Relaxed point defects in AgGaS2 (I-42d)

Each is one defect in a periodic cell, named by the atoms that it adds and removes. Nearby atoms may have rearranged, and its site needn't be the most stable one. Unless it was free, the lattice is the bulk crystal's, which may come from another functional.

One S vacancy (Ag12Ga12S23, charge +2), relaxed in r2SCAN+rVV10:
47
Lattice="-8.6015 2.8672 -5.1596 -2.8672 8.6015 5.1596 2.8672 8.6015 -5.1596" pbc="T T T"
Ag -5.846 8.207 -7.662
Ag -6.152 14.567 -7.384
Ga -2.531 10.886 -7.289
S -4.477 10.15 -6.58
S -7.158 12.59 -6.441
S -7.401 6.906 -6.21
Ga -5.37 6.29 -5.629
Ag -8.544 14.377 -5.255
Ag -2.837 8.759 -5.248
Ga -5.688 11.473 -5.124
S -1.126 10.013 -3.882
S -4.391 12.869 -3.912
S -6.896 15.736 -3.87
S 1.248 7.006 -3.763
S -4.421 7.204 -3.846
S -6.923 10.086 -3.832
Ag -2.903 5.587 -2.584
Ga 0.011 8.518 -2.588
Ga -5.724 8.63 -2.589
Ag -2.815 11.367 -2.566
Ag -8.66 11.455 -2.587
Ga -5.608 14.291 -2.646
Ag -2.867 17.222 -2.516
S -1.555 7.395 -1.388
S -7.179 13.172 -1.388
S -1.43 1.705 -1.286
S -7.176 7.372 -1.349
S -4.345 9.857 -1.263
S -1.431 13.12 -1.338
S -4.297 15.543 -1.261
S -4.352 4.016 -1.224
S -10.044 9.862 -1.235
Ag -0.432 16.951 -0.282
Ag -5.701 5.837 -0.003
Ag -0.066 6.036 0.044
Ga -8.601 8.586 -0.017
Ga -2.876 8.648 -0.016
Ag -5.743 11.579 -0.035
Ga -2.855 14.293 -0.006
Ga -2.797 2.921 0.071
S -7.332 10.046 1.217
S -1.595 10.066 1.238
S -1.623 4.433 1.259
S -4.092 7.231 1.294
S -4.074 12.875 1.284
Ga -2.847 11.429 2.525
Ga -2.884 5.8 2.583

One S vacancy (Ag12Ga12S23, charge -2), relaxed in r2SCAN+rVV10:
47
Lattice="-8.6015 2.8672 -5.1596 -2.8672 8.6015 5.1596 2.8672 8.6015 -5.1596" pbc="T T T"
Ag -5.686 8.863 -7.918
Ga -3.313 11.534 -7.701
S -7.211 7.207 -6.713
S -7.023 12.672 -6.573
S -4.317 10.026 -6.172
Ga -6.245 5.687 -5.172
Ag -8.53 14.214 -5.243
Ga -5.731 17.158 -5.164
Ga -5.797 11.369 -5.126
Ag -7.629 3.475 -4.976
Ag -2.758 8.377 -5.004
S 1.226 7.309 -4.07
S -4.698 7.108 -3.928
S -4.563 12.874 -3.888
S -6.988 15.738 -3.901
S -1.202 10.044 -3.85
S -7.093 10.075 -3.765
Ag -7.617 5.117 -2.813
Ag -2.992 5.795 -2.566
Ga -5.785 8.566 -2.616
Ga 0.046 8.593 -2.61
Ag -2.904 11.456 -2.584
Ga -5.784 14.308 -2.575
Ga -0.012 14.339 -2.561
Ag -8.739 11.594 -2.378
S -7.247 7.293 -1.383
S -4.251 15.547 -1.397
S -4.258 3.952 -1.321
S -1.423 7.388 -1.297
S -4.376 9.802 -1.283
S -1.446 13.096 -1.273
S -1.285 1.647 -1.178
S -10.121 9.849 -1.163
S -7.235 13.243 -1.225
Ag -5.71 5.634 -0.136
Ga -2.8 2.901 0.038
Ga -2.885 8.606 -0.02
Ag -5.928 11.419 -0.016
Ga -2.885 14.352 -0.007
Ag -0.055 5.634 0.068
S -4.196 12.924 1.206
S -4.106 7.156 1.274
S -1.711 10.089 1.26
S -7.53 10.015 1.351
S -1.589 4.219 1.485
Ag -5.684 8.783 2.589
Ga -2.938 11.582 2.559

One S vacancy (Ag12Ga12S23, charge +1, atomic moments summing to 0.7 μB), loosely relaxed in r2SCAN+rVV10:
47
Lattice="-8.6015 2.8672 -5.1596 -2.8672 8.6015 5.1596 2.8672 8.6015 -5.1596" pbc="T T T"
Ag -6.048 8.213 -7.66
Ag -6.047 14.547 -7.492
Ga -2.521 10.921 -7.323
S -4.483 10.174 -6.612
S -7.18 12.654 -6.462
S -7.454 6.574 -5.946
Ga -5.133 6.6 -5.883
Ag -8.504 8.759 -5.258
Ag -2.914 8.728 -5.239
Ga -5.706 11.492 -5.159
Ag -8.594 14.383 -5.17
Ga -5.741 17.16 -5.201
Ga 0.047 11.487 -5.07
S -4.386 12.894 -3.983
S -1.196 9.998 -3.879
S -6.915 10.09 -3.854
S -6.908 15.751 -3.861
S 1.215 7.043 -3.777
S -4.43 7.178 -3.773
Ga -5.646 14.233 -2.66
Ag -2.874 5.623 -2.581
Ga -0.029 8.542 -2.569
Ga -5.676 8.649 -2.603
Ag -2.867 11.407 -2.573
Ag -8.613 11.485 -2.551
Ag -2.993 17.186 -2.562
S -7.158 7.389 -1.375
S -7.141 13.162 -1.35
S -1.527 1.626 -1.298
S -1.501 7.385 -1.299
S -10.04 9.846 -1.266
S -1.448 13.116 -1.325
S -4.334 15.507 -1.27
S -4.326 4.018 -1.237
S -4.332 9.877 -1.233
Ag -0.317 16.99 -0.241
Ag -5.647 5.866 -0.049
Ga -2.871 8.657 0.009
Ag -5.68 11.647 0.001
Ga -2.878 14.301 -0.009
S -1.655 4.437 1.239
S -7.337 10.06 1.163
S -4.097 7.247 1.318
S -1.613 10.056 1.292
S -4.02 12.887 1.362
Ga -2.907 5.782 2.58
Ga -2.844 11.405 2.635

One S vacancy (Ag12Ga12S23, charge -1, atomic moments summing to 0.7 μB), relaxed in r2SCAN+rVV10:
47
Lattice="-8.6015 2.8672 -5.1596 -2.8672 8.6015 5.1596 2.8672 8.6015 -5.1596" pbc="T T T"
Ag -5.742 8.775 -7.843
Ga -3.18 11.508 -7.779
S -7.203 7.1 -6.596
S -7.001 12.71 -6.614
S -4.315 10.129 -6.274
Ag -8.535 14.22 -5.267
Ga -5.767 17.146 -5.166
Ga -6.122 5.689 -5.089
Ag -2.809 8.453 -5.074
Ga -5.799 11.422 -5.137
Ag -7.665 3.466 -4.957
S 1.25 7.278 -4.038
S -4.674 7.151 -3.917
S -1.219 10.047 -3.872
S -4.583 12.898 -3.86
S -7.011 15.731 -3.879
S -7.081 10.085 -3.807
Ag -7.647 5.099 -2.809
Ag -2.966 5.812 -2.581
Ga -5.805 8.6 -2.602
Ga 0.053 8.607 -2.637
Ag -2.907 11.464 -2.587
Ga -0.032 14.335 -2.58
Ga -5.814 14.317 -2.537
Ag -8.735 11.555 -2.389
S -4.288 3.98 -1.363
S -7.272 7.305 -1.4
S -4.276 15.541 -1.358
S -1.41 7.412 -1.314
S -4.371 9.813 -1.287
S -1.454 13.097 -1.28
S -1.274 1.628 -1.156
S -10.14 9.845 -1.163
S -7.263 13.191 -1.179
Ag -5.755 5.649 -0.142
Ga -2.824 2.892 0.022
Ag -0.077 5.666 0.049
Ga -2.886 8.604 -0.027
Ag -5.867 11.424 0.028
Ga -2.876 14.346 0.005
S -4.122 7.152 1.251
S -7.504 9.993 1.343
S -1.686 10.069 1.256
S -4.163 12.922 1.254
S -1.611 4.227 1.44
Ag -5.663 8.74 2.612
Ga -2.914 11.534 2.561

One Ga vacancy (Ag12Ga11S24, charge -3), relaxed in r2SCAN+rVV10:
47
Lattice="-8.6015 2.8672 -5.1596 -2.8672 8.6015 5.1596 2.8672 8.6015 -5.1596" pbc="T T T"
Ag -5.734 11.46 -10.241
Ga -2.888 11.37 -7.731
Ag -5.608 8.742 -7.574
Ag -5.844 14.199 -7.601
S -7.182 6.987 -6.454
S -4.349 10.494 -6.385
S -7.157 12.53 -6.344
Ag -3.063 8.697 -5.335
Ag -8.506 14.284 -5.282
Ga -5.731 5.744 -5.183
Ga -0.047 11.477 -5.16
Ga -5.725 17.147 -5.17
Ag -8.56 8.703 -4.965
Ag -2.892 14.194 -4.959
S -6.763 10.044 -3.969
S -4.696 12.867 -3.952
S -6.915 4.316 -3.875
S -4.521 7.146 -3.865
S -1.283 10.035 -3.921
S 1.184 7.175 -3.814
S -6.975 15.808 -3.834
Ag -8.451 11.331 -2.712
Ag -2.994 11.575 -2.711
Ag -2.848 5.748 -2.589
Ga -5.848 8.593 -2.626
Ga -5.646 14.32 -2.64
Ga 0.008 14.316 -2.559
Ag -2.9 17.183 -2.574
Ga 0.003 8.738 -2.527
S -1.438 1.654 -1.283
S -4.276 4.091 -1.341
S -7.159 7.295 -1.258
S -1.436 7.38 -1.299
S -10.024 9.818 -1.287
S -4.289 9.763 -1.321
S -1.445 13.109 -1.277
S -7.193 13.157 -1.347
S -4.336 15.591 -1.214
Ag -5.705 11.506 -0.128
Ga -2.859 8.598 -0.015
Ga -2.85 14.379 0.01
S -7.341 10.036 1.205
S -1.648 4.285 1.294
S -4.071 7.149 1.295
S -1.635 10.011 1.314
S -4.061 12.882 1.263
Ga -2.841 11.462 2.585

One Ga vacancy (Ag12Ga11S24, charge -2, atomic moments summing to 0.8 μB), relaxed in r2SCAN+rVV10:
47
Lattice="-8.6015 2.8672 -5.1596 -2.8672 8.6015 5.1596 2.8672 8.6015 -5.1596" pbc="T T T"
Ag -5.723 11.465 -10.25
Ga -2.873 11.387 -7.74
Ag -5.622 8.698 -7.578
Ag -5.846 14.235 -7.629
S -7.189 6.976 -6.439
S -4.361 10.462 -6.418
S -7.165 12.578 -6.354
Ag -3.042 8.729 -5.304
Ga -5.729 5.734 -5.178
Ga -0.026 11.465 -5.162
Ag -8.517 14.321 -5.224
Ga -5.719 17.169 -5.17
Ag -8.589 8.698 -4.969
Ag -2.936 14.179 -4.96
S -6.775 10.041 -3.996
S -4.733 12.844 -3.953
S -6.918 4.319 -3.859
S -4.516 7.16 -3.878
S -1.272 10.041 -3.899
S 1.209 7.165 -3.814
S -6.952 15.804 -3.832
Ag -8.448 11.323 -2.723
Ag -2.992 11.602 -2.726
Ag -2.867 5.746 -2.595
Ga -5.832 8.601 -2.625
Ga -5.65 14.311 -2.613
Ga 0.006 14.328 -2.561
Ag -2.888 17.175 -2.579
Ga 0.015 8.693 -2.533
S -1.433 1.64 -1.284
S -4.28 4.09 -1.317
S -1.434 7.373 -1.3
S -10.021 9.824 -1.292
S -4.277 9.783 -1.345
S -7.2 13.14 -1.347
S -1.446 13.111 -1.282
S -7.149 7.307 -1.249
S -4.335 15.594 -1.212
Ag -5.699 11.5 -0.123
Ga -2.865 8.601 -0.02
Ga -2.856 14.372 0.016
S -7.332 10.041 1.215
S -1.644 4.282 1.306
S -4.079 7.139 1.273
S -1.634 10.005 1.309
S -4.064 12.883 1.271
Ga -2.843 11.458 2.585

One interstitial S atom (Ag12Ga12S25, charge -2), relaxed in r2SCAN+rVV10:
49
Lattice="-8.6015 2.8672 -5.1596 -2.8672 8.6015 5.1596 2.8672 8.6015 -5.1596" pbc="T T T"
Ga -2.768 11.295 -7.757
Ag -6.201 8.802 -7.004
S -7.153 12.761 -6.48
S -4.274 10.22 -6.399
S -7.631 6.649 -5.659
Ag -2.636 8.593 -5.297
Ga -5.696 11.563 -5.196
Ag -8.596 3.052 -5.148
Ga -5.669 5.741 -5.145
S -4.413 7.231 -3.962
S 1.224 7.394 -3.853
S -6.905 10.148 -3.869
S -1.222 10.154 -3.894
S -4.436 12.919 -3.913
S -6.654 15.819 -3.881
S -6.759 4.167 -3.837
Ag -8.617 5.651 -2.831
Ga -5.699 8.601 -2.695
Ag -2.99 5.659 -2.595
Ga -0.047 8.716 -2.615
Ag -3.037 11.303 -2.607
Ag -8.706 11.381 -2.56
Ga -0.053 14.33 -2.603
Ga -5.546 14.421 -2.58
Ag -2.937 17.101 -2.431
S -1.582 13.088 -1.572
S -7.182 7.371 -1.522
S -7.252 13.249 -1.498
S -1.458 1.659 -1.405
S -1.546 7.445 -1.435
S -4.331 4.011 -1.27
S -10.096 9.767 -1.222
S -4.424 9.794 -1.247
S -4.144 15.375 -1.109
Ag -5.785 5.782 -0.153
Ag -0.105 11.417 -0.212
Ag 0.005 6.061 -0.128
Ga -8.473 8.581 -0.076
Ag -5.913 11.661 -0.117
Ga -2.777 2.887 -0.047
Ga -2.978 8.529 -0.007
Ga -2.553 14.067 0.312
S -1.661 4.425 1.216
S -7.218 9.987 1.22
S -4.19 7.111 1.252
S -1.752 9.842 1.271
S -4.248 12.843 1.293
S -1.018 12.869 1.637
Ga -2.718 11.61 2.542

One interstitial S atom (Ag12Ga12S25, charge -1, atomic moments summing to 0.8 μB), relaxed in r2SCAN+rVV10:
49
Lattice="-8.6015 2.8672 -5.1596 -2.8672 8.6015 5.1596 2.8672 8.6015 -5.1596" pbc="T T T"
Ga -2.816 11.33 -7.782
Ag -6.334 8.804 -7.01
S -4.31 10.201 -6.453
S -7.156 12.756 -6.48
S -7.526 6.815 -5.801
Ag -2.653 8.594 -5.319
Ga -5.683 11.546 -5.202
Ag -8.537 14.308 -5.175
Ga -5.658 5.751 -5.145
S -4.409 7.242 -3.966
S -6.812 4.204 -3.887
S -1.232 10.14 -3.915
S -4.415 12.913 -3.935
S -6.671 15.788 -3.876
S 1.206 7.354 -3.815
S -6.883 10.16 -3.846
Ag -8.602 5.655 -2.82
Ga -5.686 8.605 -2.677
Ag -2.998 5.673 -2.6
Ga -0.068 8.726 -2.609
Ag -3.013 11.347 -2.597
Ga -0.035 14.3 -2.613
Ga -5.55 14.363 -2.586
Ag -8.707 11.371 -2.539
Ag -2.925 17.133 -2.455
S -7.171 7.367 -1.509
S -1.487 13.011 -1.496
S -7.244 13.225 -1.481
S -1.423 1.654 -1.38
S -1.554 7.448 -1.434
S -4.347 4.012 -1.294
S -10.093 9.744 -1.233
S -4.398 9.805 -1.246
S -4.132 15.377 -1.156
Ga -2.801 2.881 -0.07
Ag -5.749 5.805 -0.146
Ga -8.482 8.569 -0.081
Ag -5.905 11.604 -0.123
Ag -0.009 0.092 -0.001
Ag -0.096 6.14 0.04
Ga -2.962 8.54 -0.008
Ga -2.633 14.095 0.252
S -1.644 4.379 1.208
S -7.267 9.986 1.232
S -4.159 7.117 1.277
S -1.712 9.869 1.264
S -4.267 12.841 1.287
S -1.046 12.881 1.593
Ga -2.766 11.58 2.52

One interstitial Ag atom (Ag13Ga12S24, charge +1), relaxed in r2SCAN+rVV10:
49
Lattice="-8.6015 2.8672 -5.1596 -2.8672 8.6015 5.1596 2.8672 8.6015 -5.1596" pbc="T T T"
Ga -2.871 11.478 -7.703
Ag -5.936 8.702 -7.647
S -7.053 12.485 -6.681
S -7.207 6.926 -6.429
S -4.283 10.205 -6.447
Ag -7.29 14.432 -5.422
Ga -5.725 11.396 -5.17
Ga -5.757 5.734 -5.139
Ag -2.93 8.619 -5.056
Ag 2.807 8.633 -5.12
Ga -0.068 11.489 -5.109
Ag -2.931 14.358 -5.136
S -6.95 4.272 -3.876
S 1.126 7.197 -3.896
S -6.958 9.985 -3.9
S -4.623 12.945 -3.9
S -4.549 7.141 -3.821
S -1.307 10.083 -3.808
S -6.948 16.005 -3.723
Ag -8.495 5.804 -2.627
Ga -5.76 8.585 -2.562
Ga -0.159 8.557 -2.606
Ag -3.068 11.456 -2.602
Ag -2.913 5.696 -2.535
Ag -8.484 11.401 -2.535
Ga -5.775 14.394 -2.547
Ag -2.914 17.188 -2.542
S -1.639 13.333 -1.512
S -7.207 13.159 -1.309
S -1.525 1.655 -1.233
S -4.358 4.108 -1.223
S -7.209 7.434 -1.24
S -1.495 7.356 -1.243
S -4.364 9.812 -1.245
S -10.053 9.883 -1.242
S -4.396 15.621 -1.24
Ag -1.382 11.418 -0.222
Ag -0.04 5.696 0.017
Ga -2.963 8.551 0.023
Ga -8.563 8.737 0.045
Ag -5.742 11.569 -0.024
Ga -2.967 14.396 0.011
S -1.671 4.289 1.34
S -4.149 7.15 1.312
S -7.321 10.125 1.318
S -4.099 12.909 1.316
S -1.754 9.856 1.48
Ga -2.806 5.81 2.563
Ga -2.95 11.455 2.658

One interstitial Ga atom (Ag12Ga13S24, charge +3), loosely relaxed in r2SCAN+rVV10:
49
Lattice="-8.6015 2.8672 -5.1596 -2.8672 8.6015 5.1596 2.8672 8.6015 -5.1596" pbc="T T T"
Ag -5.689 8.632 -7.714
S -4.298 10.296 -6.454
S -7.126 7.001 -6.44
S -7.153 12.74 -6.434
Ag -2.846 8.723 -5.158
Ga -5.711 11.521 -5.184
Ag -8.526 2.89 -5.084
Ga -5.707 5.768 -5.143
Ag -8.547 8.571 -5.082
Ag -8.42 14.393 -5.111
S -6.887 4.328 -3.863
S -4.489 7.262 -3.919
S -6.966 10.126 -3.88
S -4.497 12.97 -3.898
S 1.274 7.228 -3.789
S -1.179 10.041 -3.834
S -6.896 15.852 -3.845
Ag -3.012 11.333 -2.841
Ga -5.822 8.613 -2.702
Ga -5.713 2.864 -2.585
Ga -5.699 14.392 -2.594
Ag -2.869 17.186 -2.567
Ag -8.479 5.723 -2.508
Ga 0.031 8.64 -2.527
Ag -3.094 5.907 -2.383
Ag -8.579 11.432 -2.445
S -7.206 13.2 -1.377
S -4.22 4.03 -1.311
S -1.368 7.309 -1.286
S -7.088 7.425 -1.273
S -10.068 9.815 -1.279
S -1.436 1.569 -1.241
S -4.281 9.775 -1.162
S -1.487 13.159 -1.205
S -4.334 15.623 -1.247
Ga -2.838 11.467 -0.263
Ag -5.668 5.677 -0.101
Ga -2.826 2.854 0.027
Ga -2.864 8.352 0.026
Ga -8.56 8.632 -0.023
Ag -5.995 11.592 0.024
Ga -2.857 14.572 0.047
S -1.724 10.074 1.227
S -3.991 12.818 1.206
S -1.561 4.228 1.321
S -7.361 10.012 1.321
S -4.118 7.066 1.355
Ga -2.747 5.686 2.511
Ga -2.865 11.453 2.821

One interstitial Ga atom (Ag12Ga13S24, charge +1), loosely relaxed in r2SCAN+rVV10:
49
Lattice="-8.6015 2.8672 -5.1596 -2.8672 8.6015 5.1596 2.8672 8.6015 -5.1596" pbc="T T T"
Ga -2.871 11.408 -7.793
Ag -6.276 8.896 -7.204
S -6.985 12.648 -6.606
S -4.261 10.159 -6.48
S -7.367 6.908 -6.119
Ga -5.604 11.467 -5.194
Ga -5.702 5.717 -5.107
Ag -2.787 8.62 -5.119
Ag -8.416 13.371 -4.836
S -6.822 15.617 -4.113
S -6.936 4.262 -3.88
S -4.474 7.191 -3.895
S 1.151 7.255 -3.934
S -6.882 10.092 -3.904
S -1.247 10.112 -3.838
S -4.436 12.865 -3.843
Ag -8.567 5.845 -2.735
Ga -5.69 8.627 -2.627
Ga -0.031 8.67 -2.603
Ag -8.55 11.424 -2.573
Ga -5.701 14.316 -2.626
Ag -2.916 5.741 -2.539
Ag -2.82 11.504 -2.453
S -7.14 7.414 -1.392
S -4.336 15.612 -1.367
S -1.506 1.666 -1.291
S -4.355 4.062 -1.33
S -1.474 7.456 -1.322
S -10.063 9.838 -1.31
S -4.33 9.863 -1.288
S -7.186 13.161 -1.34
S -1.411 13.183 -1.244
Ag -5.808 5.714 -0.091
Ga -8.564 8.625 -0.114
Ga -2.962 14.414 -0.06
Ag -0.008 0.047 -0.033
Ga -2.916 2.903 -0.018
Ga -2.975 8.576 -0.026
Ag -5.747 11.532 -0.004
Ag -0.101 5.954 0.101
S -4.174 7.122 1.23
S -7.381 10.023 1.219
Ga -0.692 12.834 1.211
S -1.705 4.348 1.26
S -4.121 12.968 1.289
S -1.84 9.904 1.459
Ga -2.9 5.776 2.54
Ag -5.721 8.639 2.518
Ga -2.949 11.555 2.653

One interstitial Ga atom (Ag12Ga13S24, charge +2, atomic moments summing to 0.7 μB), relaxed in r2SCAN+rVV10:
49
Lattice="-8.6015 2.8672 -5.1596 -2.8672 8.6015 5.1596 2.8672 8.6015 -5.1596" pbc="T T T"
Ag -6.2 8.975 -7.397
S -6.993 12.612 -6.587
S -4.25 10.175 -6.467
S -7.209 6.9 -6.395
Ga -5.626 11.429 -5.162
Ga -0.07 11.506 -5.155
Ag -2.924 14.327 -5.179
Ga -5.689 5.706 -5.113
Ag -2.79 8.64 -5.088
Ag -8.343 13.454 -4.788
S -6.855 15.629 -4.078
S 1.116 7.292 -3.993
S -6.96 4.31 -3.87
S -4.495 7.198 -3.904
S -6.926 10.04 -3.915
S -1.262 10.124 -3.797
S -4.463 12.863 -3.828
Ag -8.585 5.837 -2.651
Ga -5.746 2.855 -2.619
Ga -5.719 8.611 -2.611
Ga -0.055 8.662 -2.575
Ag -8.587 11.408 -2.623
Ga -5.734 14.263 -2.572
Ag -2.946 5.77 -2.524
Ag -2.853 11.515 -2.43
S -4.382 15.627 -1.38
S -1.524 1.659 -1.271
S -4.359 4.087 -1.302
S -7.146 7.401 -1.333
S -1.429 7.4 -1.284
S -4.328 9.827 -1.282
S -10.07 9.859 -1.288
S -7.205 13.092 -1.322
S -1.432 13.194 -1.187
Ga -8.557 8.668 -0.114
Ga -3.04 14.442 -0.05
Ag 0.012 0.083 -0.029
Ag -0.008 5.758 -0.004
Ga -2.943 8.549 -0.042
Ag -5.735 11.494 0.007
Ga -0.617 12.905 1.095
S -1.677 4.326 1.268
S -4.135 7.132 1.275
S -7.396 10.035 1.254
S -4.146 12.974 1.297
S -1.817 9.976 1.391
Ag -5.729 8.631 2.515
Ga -2.848 5.772 2.551
Ga -3.02 11.51 2.627

S in place of one Ag atom (Ag11Ga12S25, charge +1), loosely relaxed in r2SCAN+rVV10:
48
Lattice="-8.6015 2.8672 -5.1596 -2.8672 8.6015 5.1596 2.8672 8.6015 -5.1596" pbc="T T T"
Ag -5.817 8.654 -7.911
Ag -5.719 14.34 -7.705
S -4.351 10.26 -6.569
S -7.124 6.972 -6.488
S -7.173 12.697 -6.448
Ag -2.881 8.677 -5.274
Ga -5.635 5.766 -5.204
Ga -5.727 11.452 -5.193
Ag -8.557 8.589 -5.14
Ga -0.111 11.558 -5.067
Ag -8.583 14.323 -5.093
S 2.244 9.036 -4.906
S 1.116 7.267 -4.015
S -6.877 4.392 -3.91
S -4.447 7.217 -3.923
S -6.915 10.022 -3.876
S -1.288 10.042 -3.874
S -4.5 12.892 -3.924
S -6.92 15.769 -3.869
Ga -5.741 2.865 -2.653
Ag -2.932 17.071 -2.655
Ag -2.893 5.755 -2.591
Ga -5.696 8.588 -2.59
Ag -2.936 11.469 -2.562
Ga -5.745 14.284 -2.631
Ga -0.065 8.68 -2.536
Ag -8.591 11.316 -2.471
S -4.311 4.091 -1.326
S -7.097 7.349 -1.295
S -1.412 7.347 -1.298
S -4.286 9.794 -1.252
S -7.153 13.076 -1.328
S -1.397 13.052 -1.315
S -4.344 15.488 -1.282
S -1.542 1.6 -1.217
S -10.044 9.8 -1.134
Ga -2.899 14.214 -0.118
Ag -5.665 5.754 0.049
Ga -8.54 8.563 -0.028
Ga -2.857 8.553 -0.003
Ag -5.707 11.484 0.009
S -1.626 4.301 1.301
S -1.578 9.93 1.311
S -7.339 10.021 1.293
S -4.02 7.146 1.351
S -4.042 12.869 1.351
Ga -2.703 11.434 2.512
Ga -2.772 5.742 2.66

S in place of one Ga atom (Ag12Ga11S25, charge +1), loosely relaxed in r2SCAN+rVV10:
48
Lattice="-8.6015 2.8672 -5.1596 -2.8672 8.6015 5.1596 2.8672 8.6015 -5.1596" pbc="T T T"
Ag -5.745 11.472 -10.294
Ag -5.69 8.544 -7.767
Ag -5.788 14.266 -7.706
S -7.157 6.936 -6.451
S -4.233 10.103 -6.483
S -7.244 12.705 -6.374
Ga -5.744 5.703 -5.157
S -5.779 11.435 -5.208
Ag -2.772 8.59 -5.112
S -4.498 7.15 -3.897
S -6.973 10.013 -3.945
S -6.924 15.753 -3.922
S -6.953 4.279 -3.841
S 1.229 7.158 -3.838
S -1.205 10.064 -3.82
S -4.465 12.997 -3.837
Ga -5.71 2.842 -2.583
Ag -2.901 5.702 -2.553
Ga -5.679 8.576 -2.597
Ga -0.038 8.557 -2.586
Ag -8.583 11.441 -2.614
Ag -2.882 11.526 -2.594
Ga -5.741 14.372 -2.543
S -7.21 7.422 -1.378
S -1.44 1.648 -1.275
S -1.453 7.369 -1.28
S -4.308 9.843 -1.313
S -10.041 9.851 -1.296
S -7.173 13.106 -1.308
S -1.441 13.148 -1.301
S -4.27 15.567 -1.281
S -4.336 4.074 -1.248
Ga -2.867 2.869 0.003
Ag -0.033 5.672 -0.024
Ag -5.78 5.819 -0.034
Ga -8.599 8.632 -0.026
Ga -2.881 8.618 -0.016
Ag -5.733 11.483 0.02
Ag -0.084 11.521 0.048
Ga -2.869 14.333 0.022
S -1.649 4.282 1.323
S -4.085 7.17 1.26
S -7.362 10.02 1.284
S -1.666 10.023 1.304
S -4.087 12.903 1.305
Ga -2.865 5.758 2.569
Ag -5.705 8.601 2.579
Ga -2.881 11.462 2.593

S in place of one Ga atom (Ag12Ga11S25, charge +2, atomic moments summing to 0.7 μB), loosely relaxed in r2SCAN+rVV10:
48
Lattice="-8.6015 2.8672 -5.1596 -2.8672 8.6015 5.1596 2.8672 8.6015 -5.1596" pbc="T T T"
Ag -5.669 8.502 -7.788
Ag -5.819 14.153 -7.623
S -4.225 10.082 -6.584
S -7.158 6.94 -6.465
S -7.214 12.554 -6.232
Ga -5.743 5.71 -5.162
Ag -8.595 2.909 -5.122
Ag -2.781 8.709 -5.135
S -5.898 11.392 -5.147
S -7.027 10.058 -3.998
S -4.47 7.169 -3.936
S -6.883 15.764 -3.944
S -6.939 4.298 -3.825
S 1.264 7.152 -3.848
S -1.164 10.068 -3.757
S -4.421 13.065 -3.812
Ga -5.679 2.848 -2.599
Ag -2.945 5.657 -2.56
Ga -0.075 8.46 -2.602
Ga -5.644 8.557 -2.611
Ag -8.627 11.453 -2.593
Ag -2.903 11.568 -2.605
Ga -5.712 14.399 -2.522
S -7.226 7.438 -1.447
S -1.431 1.645 -1.29
S -1.493 7.323 -1.279
S -10.049 9.867 -1.289
S -4.309 9.858 -1.333
S -7.176 13.117 -1.33
S -1.441 13.15 -1.294
S -4.34 4.059 -1.207
S -4.285 15.624 -1.233
Ag -0.094 5.612 -0.052
Ag -5.79 5.866 -0.062
Ga -8.567 8.657 -0.053
Ga -2.838 2.863 0.015
Ga -2.896 8.615 -0.026
Ag -5.728 11.498 -0.011
Ga -2.869 14.346 0.022
Ag -0.067 11.581 0.114
S -4.085 7.165 1.263
S -7.324 10.028 1.264
S -1.66 10.032 1.267
S -4.094 12.914 1.291
S -1.623 4.235 1.387
Ga -2.857 5.754 2.569
Ag -5.705 8.588 2.583
Ga -2.887 11.471 2.57

Ag in place of one S atom (Ag13Ga12S23, charge +1), relaxed in r2SCAN+rVV10:
48
Lattice="-8.6015 2.8672 -5.1596 -2.8672 8.6015 5.1596 2.8672 8.6015 -5.1596" pbc="T T T"
Ag -5.668 8.571 -7.648
Ag -6.134 14.648 -7.386
S -4.242 10.267 -6.46
S -7.091 12.591 -6.526
S -7.116 6.912 -6.416
Ag -8.501 14.292 -5.259
Ag -8.521 8.642 -5.237
Ag -2.841 8.581 -5.192
Ga -5.72 5.659 -5.087
Ga -5.667 11.439 -5.136
Ga -5.707 17.208 -5.113
S -4.508 7.169 -3.884
S -6.927 10.038 -3.873
S -1.193 10.032 -3.892
S -4.499 12.916 -3.87
S -6.946 15.752 -3.869
Ag -7.48 4.317 -3.845
S 1.214 7.049 -3.797
Ga -5.735 2.933 -2.641
Ag -2.867 5.732 -2.612
Ga -5.715 8.599 -2.589
Ga -0.02 8.563 -2.619
Ag -8.564 11.497 -2.593
Ag -2.857 11.474 -2.578
Ga -5.725 14.33 -2.561
S -4.292 4.103 -1.314
S -7.146 7.381 -1.273
S -1.436 7.376 -1.309
S -9.983 9.835 -1.294
S -4.282 9.817 -1.307
S -7.148 13.096 -1.262
S -1.385 13.107 -1.307
S -4.256 15.54 -1.295
S -1.344 1.726 -1.237
Ag -0.37 16.903 -0.327
Ga -2.882 2.893 -0.003
Ag -5.686 5.734 0.022
Ga -2.85 8.613 -0.018
Ag -5.712 11.44 -0.001
Ga -2.863 14.271 -0.013
S -1.654 4.395 1.203
S -1.594 10.041 1.243
S -4.087 7.218 1.302
S -7.36 10.04 1.321
S -4.072 12.866 1.293
Ga -2.776 11.481 2.539
Ga -2.864 5.777 2.566
Ag -5.674 8.673 2.667
